Relaxed point defects in HgCd2Se3 (Cc)

Each is one defect in a periodic cell, named by the atoms that it adds and removes. Nearby atoms may have rearranged, and its site needn't be the most stable one. Unless it was free, the lattice is the bulk crystal's, which may come from another functional.

One Se vacancy (Cd16Hg8Se23), loosely relaxed in r2SCAN+rVV10:
47
Lattice="6.2462 -6.4851 -7.0659 6.2462 6.4851 -7.0659 8.7305 -6.4851 7.0616" pbc="T T T"
Cd 14.943 -3.225 -10.61
Hg 11.249 -0.874 -10.556
Se 10.019 -3.187 -9.728
Se 13.787 -1.005 -9.727
Se 9.958 1.067 -9.36
Cd 10.212 -3.567 -7.172
Hg 13.821 -5.387 -7.109
Cd 13.727 -0.931 -7.076
Cd 6.353 3.318 -6.999
Hg 9.608 0.291 -6.681
Se 12.363 1.166 -6.302
Se 8.712 -5.42 -6.153
Se 12.559 -3.155 -6.164
Se 8.823 3.091 -6.18
Se 16.3 -5.409 -6.092
Hg 8.748 -0.995 -4.443
Cd 12.476 1.063 -3.657
Hg 12.451 -7.608 -3.54
Cd 8.739 -5.272 -3.481
Cd 12.462 -3.151 -3.481
Cd 5.076 1.081 -3.469
Cd 16.306 -5.372 -3.441
Cd 5.031 -3.315 -3.289
Se 7.609 -2.989 -2.818
Se 11.106 -1.025 -2.759
Se 11.269 -5.371 -2.665
Se 7.596 0.993 -2.71
Se 11.232 -9.773 -2.625
Se 15.03 -7.563 -2.585
Se 14.961 -3.251 -2.596
Se 3.779 -1.066 -2.6
Hg 14.907 -11.882 -0.052
Cd 7.467 -3.201 -0.146
Cd 11.202 -1.065 -0.122
Cd 11.262 -9.745 0.019
Cd 14.679 -7.557 -0.018
Hg 11.188 -5.365 0.012
Cd 3.713 -1.17 0.059
Se 9.991 -7.578 0.877
Se 13.753 -5.328 0.935
Se 9.94 -3.187 0.876
Se 13.676 -1.075 0.904
Se 6.254 -1.049 0.863
Se 13.745 -9.734 1.055
Cd 9.993 -3.246 3.533
Hg 10.001 -7.6 3.557
Se 8.717 -5.392 4.372

One Se vacancy (Cd16Hg8Se23, charge +1, atomic moments summing to 0.6 μB), loosely relaxed in r2SCAN+rVV10:
47
Lattice="6.2462 -6.4851 -7.0659 6.2462 6.4851 -7.0659 8.7305 -6.4851 7.0616" pbc="T T T"
Cd 14.926 -3.147 -10.52
Hg 11.201 -0.839 -10.531
Se 10.019 -3.188 -9.79
Se 13.753 -0.936 -9.738
Se 9.982 1.111 -9.306
Cd 10.195 -3.688 -7.269
Cd 17.487 -3.305 -7.057
Cd 13.755 -1.024 -7.11
Hg 13.782 -5.454 -6.991
Hg 9.829 0.726 -6.458
Se 12.504 -3.186 -6.208
Se 12.507 1.134 -6.24
Se 8.703 -5.464 -6.147
Se 16.275 -5.44 -6.095
Se 8.67 3.174 -6.11
Hg 8.941 -0.689 -4.078
Hg 12.437 -7.617 -3.565
Cd 12.592 1.109 -3.583
Cd 8.748 -5.228 -3.483
Cd 12.486 -3.27 -3.547
Cd 5 1.051 -3.525
Cd 16.362 -5.375 -3.434
Cd 5.051 -3.33 -3.33
Se 7.626 -2.935 -2.883
Se 11.276 -1.052 -2.755
Se 15.021 -7.559 -2.664
Se 11.256 -5.411 -2.658
Se 7.504 1.102 -2.65
Se 11.223 -9.79 -2.641
Se 14.965 -3.274 -2.639
Se 3.771 -1.104 -2.628
Cd 7.483 -3.195 -0.248
Cd 14.493 -7.633 -0.147
Cd 11.186 -1.089 -0.094
Hg 14.911 -11.938 -0.043
Hg 11.18 -5.375 0.026
Cd 14.938 -3.198 -0.004
Cd 3.691 -1.179 0.008
Se 9.913 -3.21 0.845
Se 6.209 -1.13 0.839
Se 10 -7.609 0.85
Se 13.747 -5.393 0.901
Se 13.646 -1.088 0.922
Se 13.718 -9.798 1.026
Hg 10.004 -7.634 3.512
Cd 9.993 -3.242 3.497
Se 8.809 -5.408 4.392

One Hg vacancy (Cd16Hg7Se24), relaxed in r2SCAN+rVV10:
47
Lattice="6.2462 -6.4851 -7.0659 6.2462 6.4851 -7.0659 8.7305 -6.4851 7.0616" pbc="T T T"
Hg 11.187 -1.206 -10.854
Cd 14.806 -3.17 -10.673
Se 9.95 -3.267 -9.686
Se 13.654 -1.022 -9.697
Se 10.004 0.992 -9.678
Cd 13.749 -1.08 -7.067
Hg 13.796 -5.4 -7.011
Cd 9.981 -3.414 -7.005
Cd 6.18 3.305 -6.951
Hg 9.974 0.998 -6.942
Se 8.486 -5.4 -6.274
Se 16.337 -5.36 -6.225
Se 12.497 -3.223 -6.188
Se 8.704 -1.197 -6.208
Se 8.74 3.254 -6.247
Se 12.552 1.061 -6.066
Cd 8.726 -5.473 -3.701
Hg 12.431 -7.466 -3.595
Cd 16.277 -5.279 -3.584
Cd 12.39 -3.16 -3.563
Hg 8.74 -0.981 -3.554
Cd 4.976 1.134 -3.6
Cd 16.129 -9.672 -3.37
Cd 12.479 1.198 -3.398
Cd 5.081 -3.315 -2.882
Se 11.08 -9.625 -2.822
Se 14.965 -7.396 -2.765
Se 11.18 -5.325 -2.651
Se 7.628 -3.267 -2.614
Se 14.879 -3.253 -2.589
Se 3.806 -1.057 -2.613
Se 11.232 -1.01 -2.583
Se 7.443 1.13 -2.643
Cd 11.366 -9.767 -0.228
Cd 14.954 -7.718 -0.152
Hg 11.283 -5.327 0.021
Cd 7.546 -3.283 0.05
Se 13.998 -10.242 0.09
Cd 11.346 -1.13 0.106
Cd 3.666 -0.945 0.123
Se 13.867 -0.879 0.73
Se 10.082 -7.63 0.785
Se 13.811 -5.514 0.834
Se 6.239 -1.103 0.799
Se 10 -3.243 1.031
Hg 10.244 -8.095 3.336
Se 8.454 -4.932 5.164

One Hg vacancy (Cd16Hg7Se24, charge +2), relaxed in r2SCAN+rVV10:
47
Lattice="6.2462 -6.4851 -7.0659 6.2462 6.4851 -7.0659 8.7305 -6.4851 7.0616" pbc="T T T"
Hg 11.19 -1.064 -9.932
Se 9.959 -3.322 -9.706
Se 13.768 -1.1 -9.701
Se 9.925 1.159 -9.681
Se 6.552 -4.893 -7.322
Cd 6.535 2.759 -7.248
Cd 17.447 -3.238 -7.111
Hg 13.673 -5.357 -7.015
Cd 10.007 -3.26 -7.043
Cd 13.8 -1.07 -7.042
Hg 9.991 1.102 -6.963
Se 8.805 -5.434 -6.165
Se 16.229 -5.358 -6.153
Se 12.49 -3.175 -6.173
Se 8.712 -1.106 -6.247
Se 12.512 1.051 -6.161
Se 8.77 3.318 -6.124
Hg 12.477 -7.603 -3.57
Hg 8.742 -1.094 -3.616
Cd 16.202 -9.67 -3.531
Cd 16.164 -5.468 -3.529
Cd 8.661 -5.39 -3.512
Cd 5.053 -3.262 -3.476
Cd 12.443 -3.299 -3.544
Cd 5.063 1.075 -3.517
Cd 12.439 1.102 -3.528
Cd 8.71 3.184 -3.481
Se 11.21 -9.738 -2.658
Se 11.185 -5.438 -2.744
Se 14.946 -3.26 -2.692
Se 3.805 -1.084 -2.677
Se 11.275 -1.098 -2.703
Se 14.948 -7.58 -2.594
Se 7.516 -3.233 -2.612
Se 7.517 1.04 -2.619
Cd 10.644 -1.068 -0.224
Hg 11.194 -5.426 -0.131
Cd 3.793 -1.093 -0.058
Cd 7.48 -3.283 0.035
Cd 14.907 -7.585 0.055
Se 13.675 -9.748 0.922
Se 10.031 -7.567 0.892
Se 13.671 -5.404 0.909
Se 9.997 -3.279 0.896
Se 6.258 -1.102 0.854
Hg 10.045 -7.631 3.541
Se 8.745 -5.411 4.318

Se in place of one Hg atom (Cd32Hg15Se49, charge +2), relaxed in r2SCAN+rVV10:
96
Lattice="7.4884 -12.9701 -0.0022 7.4884 12.9701 -0.0022 -5.0041 0 14.1297" pbc="T T T"
Cd 7.515 -3.237 0.021
Cd 3.755 -1.158 0.002
Cd 11.134 3.247 -0.004
Cd 7.454 5.44 0.029
Se 2.486 1.056 0.849
Se 6.189 -9.709 0.87
Se 9.977 -7.581 0.882
Se 6.275 -5.411 0.928
Se 2.502 -3.262 0.9
Se 10.022 -3.215 0.888
Se 6.234 -1.076 0.868
Se 13.79 -0.957 0.878
Se 9.985 1.077 0.918
Se 6.219 3.259 0.904
Se 9.963 5.419 0.883
Se 6.251 7.643 0.888
Cd 6.262 -9.741 3.549
Cd 2.512 -3.314 3.532
Cd 9.957 -3.213 3.518
Hg 6.239 -1.118 3.524
Cd 9.908 1.061 3.549
Cd 6.234 3.239 3.545
Hg 9.984 5.374 3.539
Hg 2.537 5.464 3.547
Cd 6.26 7.565 3.52
Cd 6.224 -5.438 3.571
Cd 2.48 1.105 3.554
Hg 6.256 11.93 3.867
Se 4.999 -7.61 4.432
Se 8.727 -5.373 4.401
Se 4.983 -3.279 4.425
Se 1.317 -1.104 4.392
Se 4.981 1.075 4.385
Se 12.417 1.13 4.412
Se 8.714 3.218 4.442
Se 1.253 3.257 4.388
Se 5.026 5.418 4.422
Se 8.729 7.55 4.417
Se 4.971 9.712 4.388
Se 8.726 -1.088 4.46
Cd 1.289 -1.109 7.048
Cd 1.27 3.238 7.035
Cd 4.956 9.752 7.042
Hg 5.037 -11.812 7.09
Cd 4.94 -7.622 7.081
Hg 1.247 -5.382 7.084
Hg 8.74 -5.433 7.062
Cd 4.988 -3.277 7.063
Cd 8.673 -1.09 7.097
Hg 5.011 1.099 7.057
Cd 8.713 3.227 7.073
Cd 4.969 5.438 7.063
Se 7.457 -7.606 7.904
Se 7.47 -3.258 7.947
Se -0.037 -3.21 7.932
Se 3.771 -1.099 7.929
Se 11.2 -1.038 7.903
Se 0.048 1.064 7.92
Se 3.747 3.268 7.943
Se 7.471 5.395 7.911
Se 3.682 -9.75 8.046
Se 3.751 -5.434 7.957
Se 7.51 1.081 8.024
Se 3.747 7.594 7.973
Hg 7.437 5.461 10.545
Hg 3.924 11.558 10.478
Cd 3.715 -5.462 10.595
Cd 7.416 -3.269 10.565
Cd 0.033 -3.224 10.569
Hg 3.721 -1.13 10.584
Cd 0.017 1.109 10.552
Cd 3.764 3.231 10.583
Hg 0.026 5.392 10.552
Cd 3.687 7.536 10.617
Cd 3.728 -9.737 10.685
Cd 7.411 1.081 10.656
Se 2.5 1.076 11.449
Se 2.448 -7.602 11.498
Se 6.215 -5.433 11.455
Se 2.494 -3.3 11.506
Se -1.192 -1.057 11.5
Se 6.245 -1.102 11.499
Se -1.265 3.214 11.481
Se 6.243 3.259 11.504
Se 2.5 5.369 11.515
Se 6.201 7.621 11.451
Se 2.412 9.692 11.501
Se 9.99 0.95 11.627
Se 2.442 -11.91 14.098
Cd 2.507 -7.527 14.117
Hg -1.2 -5.431 14.094
Hg 6.235 -5.42 14.099
Cd 6.195 -1.049 14.111
Hg 2.482 1.105 14.094
Cd -1.242 3.286 14.1
Cd 2.542 9.75 14.118

Se in place of one Hg atom (Cd32Hg15Se49), relaxed in r2SCAN+rVV10:
96
Lattice="7.4884 -12.9701 -0.0022 7.4884 12.9701 -0.0022 -5.0041 0 14.1297" pbc="T T T"
Hg 11.241 -5.4 0.004
Cd 7.551 5.411 -0.001
Cd 11.319 -1.18 0.081
Cd 7.349 9.756 0.094
Se 13.806 -0.94 0.76
Se 6.199 -9.572 0.908
Se 9.975 -7.586 0.859
Se 6.246 -5.32 0.881
Se 2.404 -3.273 0.904
Se 9.944 -3.258 0.917
Se 6.159 -1.059 0.866
Se 9.996 0.999 0.896
Se 2.585 1.116 0.875
Se 6.286 3.275 0.9
Se 10.028 5.362 0.868
Se 6.245 7.516 0.922
Hg 6.134 11.663 3.288
Cd 6.212 -5.433 3.511
Cd 2.489 -3.225 3.547
Hg 6.24 -1.11 3.531
Cd 9.979 1.089 3.535
Cd 6.208 3.202 3.53
Hg 2.498 5.401 3.511
Hg 9.951 5.368 3.534
Cd 6.219 -9.849 3.574
Cd 9.951 -3.266 3.556
Cd 2.396 1.006 3.555
Cd 6.206 7.519 3.56
Se 5.002 -7.62 4.366
Se 8.696 -5.423 4.409
Se 4.972 -3.284 4.422
Se 1.143 -1.132 4.408
Se 8.736 -1.083 4.429
Se 12.476 0.955 4.371
Se 4.924 1.058 4.38
Se 1.23 3.211 4.41
Se 8.691 3.203 4.438
Se 4.983 5.358 4.446
Se 8.717 7.564 4.384
Se 4.933 9.64 4.477
Hg 4.998 -11.881 7.016
Cd 4.988 -7.552 6.993
Hg 1.234 -5.418 7.035
Cd 1.222 -1.097 7.04
Hg 5.005 1.079 7.042
Cd 1.245 3.226 7.045
Hg 8.737 -5.413 7.068
Cd 4.973 -3.254 7.061
Cd 8.696 -1.079 7.063
Cd 8.724 3.223 7.08
Cd 4.953 5.394 7.082
Cd 4.973 9.759 7.116
Se 3.74 -9.697 7.902
Se 7.468 -7.593 7.917
Se 3.741 -5.419 7.938
Se 7.461 -3.238 7.947
Se 3.72 -1.094 7.914
Se 0.004 1.069 7.946
Se 7.456 5.382 7.927
Se -0.018 -3.241 7.959
Se 11.189 -1.063 7.964
Se 7.49 1.074 8.006
Se 3.72 3.238 7.959
Se 3.748 7.571 7.97
Cd 3.776 -9.679 10.536
Cd 3.731 -5.403 10.575
Cd 0.002 -3.241 10.593
Cd 7.456 -3.236 10.578
Hg 3.761 -1.082 10.569
Cd -0.015 1.101 10.578
Cd 3.753 3.214 10.597
Hg 0.016 5.425 10.574
Hg 7.494 5.419 10.58
Cd 3.718 7.536 10.604
Hg 3.763 11.678 10.612
Cd 7.466 1.044 10.664
Se 10.05 1.09 11.385
Se 2.504 -7.561 11.477
Se 6.217 -5.395 11.468
Se 2.488 -3.253 11.475
Se -1.234 -1.077 11.483
Se 6.234 -1.106 11.543
Se 2.474 1.077 11.465
Se -1.248 3.246 11.476
Se 6.238 3.226 11.485
Se 2.511 5.371 11.492
Se 6.216 7.582 11.462
Se 2.424 9.635 11.554
Se 2.898 -11.111 13.806
Cd 2.488 -7.452 14.111
Hg -1.262 -5.389 14.123
Cd 2.473 -3.161 14.108
Cd -1.345 -1.172 14.113
Hg 2.492 1.078 14.125
Cd 6.19 3.149 14.117
Cd -1.178 3.288 14.109

Se in place of one Hg atom (Cd32Hg15Se49, charge +1, atomic moments summing to 0.7 μB), relaxed in r2SCAN+rVV10:
96
Lattice="7.4884 -12.9701 -0.0022 7.4884 12.9701 -0.0022 -5.0041 0 14.1297" pbc="T T T"
Hg 11.24 -5.402 -0.002
Cd 11.255 -1.088 0.009
Cd 7.503 5.436 -0.003
Cd 7.461 9.761 0.019
Se 13.772 -0.984 0.797
Se 6.177 -9.647 0.902
Se 9.971 -7.584 0.868
Se 6.254 -5.356 0.891
Se 2.456 -3.268 0.913
Se 9.986 -3.226 0.892
Se 6.203 -1.074 0.873
Se 9.972 1.047 0.904
Se 2.532 1.063 0.881
Se 6.253 3.279 0.892
Se 9.986 5.399 0.877
Se 6.251 7.584 0.895
Hg 6.231 11.851 3.423
Cd 6.233 -5.421 3.525
Cd 9.983 -3.247 3.528
Hg 6.236 -1.112 3.539
Cd 9.946 1.079 3.542
Cd 6.218 3.244 3.526
Hg 2.516 5.43 3.527
Hg 9.958 5.388 3.545
Cd 6.216 7.563 3.529
Cd 6.225 -9.784 3.602
Cd 2.503 -3.259 3.555
Cd 2.449 1.046 3.598
Se 4.997 -7.586 4.403
Se 8.719 -5.393 4.404
Se 4.98 -3.283 4.432
Se 1.224 -1.12 4.425
Se 8.735 -1.095 4.428
Se 12.447 1.036 4.395
Se 4.964 1.081 4.389
Se 1.24 3.236 4.407
Se 8.696 3.22 4.433
Se 5 5.404 4.435
Se 8.707 7.57 4.401
Se 4.978 9.72 4.413
Cd 4.979 -7.57 7.042
Cd 1.257 3.241 7.045
Cd 4.986 9.756 7.05
Hg 5.024 -11.876 7.055
Hg 1.24 -5.406 7.055
Hg 8.739 -5.422 7.064
Cd 4.97 -3.267 7.069
Cd 1.233 -1.101 7.061
Cd 8.678 -1.091 7.061
Hg 4.986 1.079 7.059
Cd 8.715 3.24 7.071
Cd 4.957 5.414 7.071
Se 3.721 -9.717 7.942
Se 7.469 -7.595 7.926
Se 7.456 -3.253 7.945
Se 3.727 -1.103 7.925
Se 11.189 -1.068 7.923
Se 0.028 1.077 7.943
Se 7.453 5.395 7.929
Se 3.752 7.59 7.949
Se 3.737 -5.424 7.958
Se -0.027 -3.233 7.957
Se 7.489 1.079 7.991
Se 3.729 3.256 7.954
Hg 3.837 11.617 10.538
Cd 3.758 -9.712 10.57
Cd 3.717 -5.429 10.59
Cd 7.432 -3.268 10.569
Cd 0.012 -3.247 10.586
Hg 3.722 -1.107 10.577
Cd 0.003 1.111 10.57
Cd 7.419 1.058 10.63
Cd 3.743 3.231 10.587
Hg 0.008 5.409 10.579
Hg 7.475 5.435 10.572
Cd 3.714 7.525 10.577
Se 2.483 -7.588 11.49
Se 6.204 -5.418 11.471
Se 2.481 -3.278 11.491
Se -1.211 -1.07 11.479
Se 6.221 -1.113 11.5
Se 10.02 1.018 11.453
Se 2.484 1.081 11.458
Se -1.264 3.228 11.489
Se 6.226 3.241 11.482
Se 2.5 5.378 11.493
Se 6.203 7.594 11.456
Se 2.419 9.639 11.509
Se 2.712 -11.439 13.921
Cd 2.486 -7.49 14.117
Hg -1.246 -5.401 14.104
Cd 2.502 -3.203 14.126
Cd -1.273 -1.19 14.104
Hg 2.472 1.09 14.105
Cd 6.131 3.206 14.106
Cd -1.213 3.275 14.119

Cd in place of one Hg atom (Cd17Hg7Se24, charge +2), relaxed in r2SCAN+rVV10:
48
Lattice="6.2462 -6.4851 -7.0659 6.2462 6.4851 -7.0659 8.7305 -6.4851 7.0616" pbc="T T T"
Hg 11.3 -1.026 -9.944
Se 10.022 -3.298 -9.665
Se 13.853 -1.103 -9.699
Se 9.94 1.137 -9.68
Cd 17.426 -3.245 -7.066
Cd 6.266 -0.92 -7.054
Hg 13.791 -5.398 -7.011
Cd 10.054 -3.2 -6.984
Cd 13.778 -1.037 -7.038
Hg 10.047 1.178 -6.948
Cd 6.488 -4.866 -6.71
Se 8.757 -1.046 -6.257
Se 16.325 -5.473 -6.208
Se 12.554 -3.207 -6.225
Se 8.732 3.325 -6.161
Se 8.898 -5.373 -6.08
Se 12.572 1.105 -6.105
Cd 16.487 -9.263 -3.711
Hg 12.31 -7.627 -3.607
Cd 16.214 -5.614 -3.585
Cd 12.456 -3.323 -3.601
Hg 8.477 -1.13 -3.627
Cd 5.04 1.069 -3.571
Cd 4.937 -3.172 -3.451
Cd 12.334 0.938 -3.484
Cd 8.747 3.158 -3.528
Cd 8.758 -5.351 -3.44
Se 11.047 -1.239 -2.863
Se 14.947 -3.48 -2.768
Se 11.224 -9.816 -2.626
Se 14.847 -7.644 -2.617
Se 11.243 -5.433 -2.622
Se 7.407 -3.294 -2.582
Se 3.708 -0.994 -2.637
Se 7.472 1.075 -2.619
Cd 11.153 -1.083 -0.286
Cd 15.075 -3.202 -0.177
Hg 11.319 -5.444 0.022
Cd 3.76 -1.069 -0.019
Se 13.883 -0.747 -0.044
Cd 7.518 -3.216 0.059
Se 10.062 -3.218 0.831
Se 6.246 -1.074 0.845
Se 10.005 -7.543 0.914
Se 13.798 -5.234 0.881
Se 13.639 -9.468 0.97
Hg 9.987 -7.836 3.519
Se 8.376 -6.077 5

Cd in place of one Hg atom (Cd33Hg15Se48), relaxed in r2SCAN+rVV10:
96
Lattice="7.4884 -12.9701 -0.0022 7.4884 12.9701 -0.0022 -5.0041 0 14.1297" pbc="T T T"
Cd 7.496 -11.882 0
Hg 3.733 -5.397 0.01
Hg 11.219 -5.401 0.009
Cd 7.492 -3.247 -0.001
Hg 7.477 1.085 0.009
Cd 3.749 3.235 0
Cd 11.243 3.241 -0.001
Cd 7.484 9.727 0.001
Se 6.247 -9.727 0.878
Se 9.976 -7.583 0.869
Se 6.255 -5.406 0.883
Se 2.486 -3.218 0.889
Se 9.98 -3.218 0.888
Se 6.232 -1.096 0.871
Se 13.733 -1.075 0.852
Se 2.498 1.082 0.881
Se 9.999 1.083 0.882
Se 6.234 3.266 0.89
Se 9.979 5.389 0.87
Se 6.253 7.568 0.885
Cd 6.233 -9.733 3.52
Cd 6.234 -5.417 3.521
Cd 2.496 -3.24 3.531
Cd 9.986 -3.239 3.53
Hg 6.224 -1.087 3.54
Cd 2.491 1.075 3.523
Cd 9.974 1.07 3.519
Cd 6.24 3.247 3.533
Hg 2.479 5.398 3.54
Hg 9.971 5.399 3.54
Cd 6.232 7.559 3.523
Hg 6.23 11.887 3.521
Se 5.005 -7.574 4.414
Se 8.726 -5.389 4.402
Se 4.983 -3.269 4.421
Se 1.26 -1.082 4.415
Se 8.745 -1.084 4.418
Se 4.981 1.095 4.405
Se 12.466 1.09 4.403
Se 1.234 3.218 4.42
Se 8.727 3.218 4.422
Se 5.001 5.404 4.417
Se 8.725 7.58 4.403
Se 4.986 9.71 4.419
Hg 4.974 -11.887 7.075
Cd 4.985 -7.559 7.052
Hg 1.231 -5.399 7.074
Hg 8.721 -5.398 7.071
Cd 4.991 -3.247 7.062
Cd 1.24 -1.073 7.054
Cd 8.73 -1.072 7.057
Hg 4.977 1.087 7.076
Cd 1.246 3.24 7.061
Cd 8.734 3.238 7.064
Cd 4.984 5.414 7.056
Cd 4.989 9.729 7.06
Se 7.476 -7.579 7.933
Se 3.754 -5.405 7.947
Se 3.732 -1.095 7.934
Se 11.219 -1.095 7.942
Se 0.009 1.083 7.946
Se 7.476 5.39 7.935
Se 3.754 7.571 7.946
Se 3.733 -9.704 7.954
Se -0.012 -3.218 7.953
Se 7.477 -3.219 7.953
Se 7.498 1.082 7.952
Se 3.732 3.267 7.953
Cd 3.743 -9.72 10.595
Cd 3.734 -5.413 10.585
Cd -0.005 -3.24 10.594
Cd 7.484 -3.24 10.594
Hg 3.725 -1.086 10.603
Cd -0.007 1.073 10.583
Cd 7.48 1.072 10.59
Cd 3.74 3.248 10.595
Hg -0.016 5.402 10.604
Hg 7.47 5.4 10.603
Cd 3.734 7.562 10.584
Hg 3.724 11.893 10.615
Se 2.502 -7.567 11.484
Se 6.225 -5.39 11.469
Se 2.482 -3.267 11.486
Se -1.239 -1.081 11.483
Se 6.247 -1.083 11.481
Se 2.483 1.096 11.469
Se 9.97 1.104 11.484
Se -1.258 3.219 11.487
Se 6.226 3.22 11.486
Se 2.504 5.406 11.481
Se 6.225 7.581 11.468
Se 2.482 9.706 11.487
Cd 2.476 -7.565 14.125
Cd -1.264 -1.072 14.123
Cd 6.23 -1.072 14.121
Cd 2.483 5.413 14.121

Hg in place of one Cd atom (Cd15Hg9Se24, charge +2), loosely relaxed in r2SCAN+rVV10:
48
Lattice="6.2462 -6.4851 -7.0659 6.2462 6.4851 -7.0659 8.7305 -6.4851 7.0616" pbc="T T T"
Hg 10.948 -1.208 -10.403
Se 9.988 1.141 -9.756
Se 13.575 -1.367 -9.701
Se 9.841 -3.431 -9.62
Hg 13.941 -5.383 -7.111
Cd 6.314 -1.091 -7.127
Cd 13.785 -0.991 -7.077
Hg 9.931 1.1 -7.1
Cd 6.33 3.292 -7.099
Cd 10.184 -3.301 -7.003
Se 12.683 -3.219 -6.271
Se 8.813 -1.155 -6.302
Se 8.817 3.337 -6.254
Se 16.417 -5.4 -6.22
Se 12.474 1.087 -6.201
Se 9.363 -5.406 -5.494
Hg 12.409 -7.566 -3.708
Cd 12.378 -3.319 -3.683
Hg 8.937 -0.89 -3.7
Cd 16.242 -5.414 -3.601
Cd 12.52 1.071 -3.557
Cd 8.875 3.186 -3.646
Cd 16.103 -9.631 -3.502
Se 10.706 -5.432 -3.459
Cd 5.037 1.048 -3.518
Cd 4.885 -3.09 -3.424
Hg 7.647 -5.414 -3.028
Se 11.298 -9.727 -2.657
Se 14.874 -7.473 -2.679
Se 14.82 -3.399 -2.65
Se 7.419 -2.956 -2.659
Se 11.335 -1.122 -2.662
Se 7.535 1.111 -2.713
Se 3.607 -0.966 -2.575
Hg 14.469 -11.891 -0.078
Cd 11.322 -9.68 -0.023
Cd 7.541 -3.331 -0.028
Cd 11.332 -1.113 -0.026
Cd 3.935 -1.018 0.044
Hg 11.339 -5.415 0.609
Se 6.443 -1.086 0.749
Se 10.008 -7.594 0.904
Se 13.896 -5.391 0.893
Se 10.016 -3.211 0.892
Se 13.785 -9.631 0.979
Se 13.783 -1.154 1.013
Hg 9.806 -7.729 3.622
Se 8.759 -5.4 4.437

Hg in place of one Cd atom (Cd31Hg17Se48), relaxed in r2SCAN+rVV10:
96
Lattice="7.4884 -12.9701 -0.0022 7.4884 12.9701 -0.0022 -5.0041 0 14.1297" pbc="T T T"
Hg 7.485 -11.879 0.008
Hg 3.736 -5.4 0.006
Hg 11.222 -5.4 0.007
Hg 7.478 1.089 0.006
Cd 3.751 3.24 0
Se 6.234 -9.704 0.887
Se 9.98 -7.58 0.87
Se 6.257 -5.403 0.881
Se 2.492 -3.22 0.885
Se 9.98 -3.218 0.884
Se 6.235 -1.094 0.867
Se 13.724 -1.093 0.862
Se 2.513 1.083 0.877
Se 10 1.082 0.879
Se 6.236 3.267 0.89
Se 9.979 5.39 0.868
Se 6.256 7.568 0.881
Cd 6.229 -9.732 3.526
Cd 6.233 -5.415 3.517
Cd 2.507 -3.246 3.523
Cd 9.985 -3.24 3.525
Hg 6.237 -1.086 3.532
Hg 2.493 1.071 3.544
Cd 9.979 1.074 3.516
Cd 6.24 3.253 3.531
Hg 2.477 5.407 3.54
Hg 9.971 5.399 3.536
Cd 6.237 7.554 3.518
Hg 6.219 11.875 3.528
Se 5.003 -7.569 4.415
Se 8.722 -5.385 4.405
Se 4.989 -3.264 4.418
Se 1.247 -1.104 4.419
Se 8.754 -1.082 4.416
Se 5.006 1.093 4.416
Se 12.47 1.088 4.4
Se 1.226 3.237 4.428
Se 8.729 3.219 4.419
Se 5 5.404 4.415
Se 8.728 7.579 4.4
Se 4.982 9.697 4.419
Hg 4.977 -11.885 7.071
Cd 4.986 -7.558 7.054
Hg 1.233 -5.4 7.071
Hg 8.719 -5.398 7.074
Cd 4.991 -3.245 7.06
Cd 1.24 -1.074 7.056
Cd 8.733 -1.075 7.054
Hg 4.987 1.084 7.083
Cd 1.249 3.239 7.069
Cd 8.739 3.241 7.06
Cd 4.985 5.41 7.054
Cd 4.992 9.721 7.061
Se 7.477 -7.58 7.937
Se 3.755 -5.402 7.945
Se 3.732 -1.095 7.933
Se 11.224 -1.098 7.932
Se 0.01 1.082 7.946
Se 7.477 5.39 7.932
Se 3.753 7.565 7.947
Se 3.736 -9.704 7.952
Se -0.011 -3.222 7.953
Se 7.477 -3.218 7.953
Se 7.508 1.082 7.951
Se 3.736 3.263 7.952
Cd 3.742 -9.724 10.594
Cd 3.735 -5.413 10.582
Cd -0.004 -3.24 10.594
Cd 7.484 -3.239 10.594
Hg 3.725 -1.086 10.601
Cd -0.009 1.072 10.584
Cd 7.481 1.072 10.588
Cd 3.741 3.246 10.594
Hg -0.019 5.4 10.607
Hg 7.471 5.399 10.601
Cd 3.734 7.556 10.584
Hg 3.725 11.884 10.603
Se 2.504 -7.568 11.48
Se 6.225 -5.39 11.467
Se 2.483 -3.267 11.483
Se -1.24 -1.083 11.479
Se 6.246 -1.082 11.478
Se 2.481 1.095 11.467
Se 9.972 1.096 11.465
Se -1.26 3.218 11.487
Se 6.228 3.219 11.483
Se 2.504 5.402 11.481
Se 6.226 7.579 11.464
Se 2.483 9.703 11.484
Cd 2.485 -7.558 14.119
Cd 2.489 -3.246 14.124
Cd -1.262 -1.073 14.118
Cd 6.227 -1.072 14.116
Cd 6.233 3.239 14.124
Cd 2.483 5.412 14.119
Cd 2.489 9.724 14.125
